Relaxed structures from a DFT study of these cases:
- solid Hf(C13H14)(OMe)(Me) (C13H14 has SMILES CC(C)(c1ccc[cH-]1)c1ccc[cH-]1); molecular crystal, 4 formula units per primitive cell, hypothetical packing copied from the Zr analogue
- gaseous Hf(C13H14)(OMe)(Me) (C13H14 has SMILES CC(C)(c1ccc[cH-]1)c1ccc[cH-]1); 4 formula units per primitive cell, hypothetical packing copied from the Zr analogue

They can include metastable forms, forms that only their symmetry keeps from distorting, and reference structures, such as a clean host or a free molecule. Many lattices were held, and may come from another functional.

The crystal (HfC15H20O), relaxed in rev-vdW-DF2 with the lattice free:
{"group": "P2_1/c", "cell": {"a": 7.538, "b": 14.209, "c": 14.32, "beta": 120.06}, "sites": [["C", "4e", 0.0216, 0.2364, 0.1562], ["C", "4e", 0.0248, 0.1367, 0.145], ["C", "4e", 0.1103, 0.1799, 0.959], ["C", "4e", 0.1125, 0.5609, 0.8343], ["C", "4e", 0.1216, 0.6165, 0.0447], ["C", "4e", 0.1778, 0.6034, 0.3986], ["C", "4e", 0.1838, 0.7347, 0.8801], ["C", "4e", 0.1868, 0.6472, 0.152], ["C", "4e", 0.2646, 0.6338, 0.9119], ["C", "4e", 0.2867, 0.6283, 0.0243], ["C", "4e", 0.3078, 0.6823, 0.4166], ["C", "4e", 0.3921, 0.6778, 0.1986], ["C", "4e", 0.4534, 0.6681, 0.1198], ["C", "4e", 0.4704, 0.6207, 0.9162], ["C", "4e", 0.4905, 0.5346, 0.6748], ["H", "4e", 0.0316, 0.091, 0.5126], ["H", "4e", 0.0385, 0.0653, 0.6716], ["H", "4e", 0.0912, 0.5708, 0.7529], ["H", "4e", 0.0956, 0.6462, 0.1916], ["H", "4e", 0.1034, 0.1966, 0.8819], ["H", "4e", 0.1476, 0.1043, 0.9764], ["H", "4e", 0.1543, 0.2172, 0.6852], ["H", "4e", 0.1601, 0.0941, 0.1667], ["H", "4e", 0.1722, 0.0107, 0.3619], ["H", "4e", 0.2273, 0.5304, 0.4177], ["H", "4e", 0.238, 0.22, 0.0236], ["H", "4e", 0.3594, 0.0567, 0.8142], ["H", "4e", 0.3979, 0.1884, 0.3693], ["H", "4e", 0.4097, 0.1675, 0.5247], ["H", "4e", 0.4297, 0.0223, 0.1138], ["H", "4e", 0.4514, 0.6352, 0.836], ["H", "4e", 0.474, 0.6794, 0.4533], ["H", "4e", 0.4757, 0.0476, 0.5618], ["H", "4e", 0.4841, 0.0053, 0.748], ["H", "4e", 0.4855, 0.706, 0.2797], ["Hf", "4e", 0.1879, 0.7089, 0.5444], ["O", "4e", 0.3546, 0.6112, 0.6428]]}

A free molecule (15 C, 20 H, 1 Hf and 1 O atoms), relaxed in rev-vdW-DF2:
37
pbc="F F F"
H -3.376 -1.855 2.263
H -2.324 -3.255 2.634
H -2.925 -3.007 0.966
H -1.836 1.895 -1.882
H -0.827 3.353 -1.99
H -0.749 2.109 -3.272
H 1.745 1.999 -3.006
H 2.494 1.698 -1.423
H 1.664 3.241 -1.722
H 2.723 -1.226 1.423
H 1.666 -1.49 2.827
H 1.762 -2.717 1.544
H 1.143 1.038 3.217
H -1.538 1.102 2.936
H 1.406 -3.043 -1.012
H -1.276 -2.929 -1.268
H 2.248 1.485 0.813
H -2.091 1.595 0.351
H 2.38 -0.557 -1.285
H -1.962 -0.362 -1.693
O -1.425 -1.724 1.591
C -2.559 -2.49 1.873
C -0.85 2.27 -2.187
C 1.63 2.159 -1.923
C 0.297 1.576 -1.443
C 1.744 -1.629 1.734
C 0.597 1.232 2.298
C -0.804 1.275 2.153
C 0.816 -2.152 -1.212
C -0.585 -2.092 -1.35
C 1.181 1.49 1.023
C -1.094 1.527 0.781
C 1.331 -0.832 -1.372
C -0.946 -0.732 -1.57
C 0.141 1.695 0.077
C 0.248 0.054 -1.618
Hf -0.05 -0.701 0.724

A free molecule (15 C, 20 H, 1 Hf and 1 O atoms), relaxed in rev-vdW-DF2:
37
pbc="F F F"
H -3.243 -1.696 2.47
H -2.306 -3.196 2.743
H -3.103 -2.916 1.165
H -1.826 1.863 -1.939
H -0.844 3.343 -1.99
H -0.704 2.125 -3.292
H 1.782 2.054 -2.959
H 2.492 1.74 -1.361
H 1.642 3.272 -1.657
H 1.806 -2.709 1.507
H 2.731 -1.194 1.41
H 1.667 -1.498 2.801
H 1.028 0.994 3.232
H -1.645 1.006 2.877
H 1.489 -3.024 -1.063
H -1.191 -2.956 -1.357
H 2.19 1.495 0.866
H -2.136 1.516 0.282
H 2.421 -0.518 -1.286
H -1.917 -0.397 -1.763
O -1.401 -1.798 1.532
C -2.561 -2.426 1.995
C -0.839 2.264 -2.208
C 1.635 2.193 -1.877
C 0.3 1.578 -1.444
C 1.759 -1.624 1.708
C 0.504 1.189 2.3
C -0.893 1.202 2.116
C 0.886 -2.142 -1.259
C -0.514 -2.106 -1.421
C 1.118 1.472 1.045
C -1.15 1.465 0.74
C 1.379 -0.811 -1.396
C -0.896 -0.75 -1.628
C 0.1 1.668 0.073
C 0.285 0.059 -1.647
Hf -0.047 -0.736 0.684
